Computed properties of ScHg2Se3F (P-6m2)

ScHg2Se3F was built from ScZn2Te3F (P-6m2; itself a randomly generated crystal) by replacing Te by Se, then replacing Zn by Hg.

The geometry is from PBEsol (VASP, 520 eV cutoff) under symmetry constraints. Values from the machine-learned potential PET-OMat-S follow a separate relaxation.

Computing times, on virtual CPUs of a shared server
Method | k-points | One run
PBEsol (VASP) | 12×12×4 | 2.9 min on 2 CPUs
SCAN (VASP) | 12×12×4 | 9.3 min on 4 CPUs
PET-OMat-S | n/a | 1 s on 1 CPU
One run is the wall time to compute the 7-atom cell from scratch, at fixed geometry with those k-points, plus any analysis of its bands, orbitals and charges, which differs between methods.

A machine-learned potential finds that this structure, once disturbed, distorts and gains at least 145 meV per atom. The density of states is a broadened average over interpolated bands, and can be 20% or more from the value at the Fermi level itself.

data_ScHg2Se3F
_symmetry_space_group_name_H-M 'P-6m2'
_symmetry_Int_Tables_number 187
_cell_length_a 3.867
_cell_length_b 3.867
_cell_length_c 10.683
_cell_angle_alpha 90
_cell_angle_beta 90
_cell_angle_gamma 120
loop_
_atom_site_label
_atom_site_fract_x
_atom_site_fract_y
_atom_site_fract_z
F1 0 0 0.5
Sc1 0.6667 0.3333 0.5
Hg1 0 0 0.1643
Se1 0.3333 0.6667 0.3234
Se2 0.6667 0.3333 0

Property | PBEsol | PET-OMat-S
Formation energy (eV/atom) | −1.062 | n/a
Volume per atom (Å³) | 19.77 | 20.92
Density of states at E_F (states/eV per atom) | 0.13 | n/a

It has no band gap in PBEsol.

At 0 K, PET-OMat-S finds it unstable, with imaginary vibration at the zone centre (down to 63i cm⁻¹).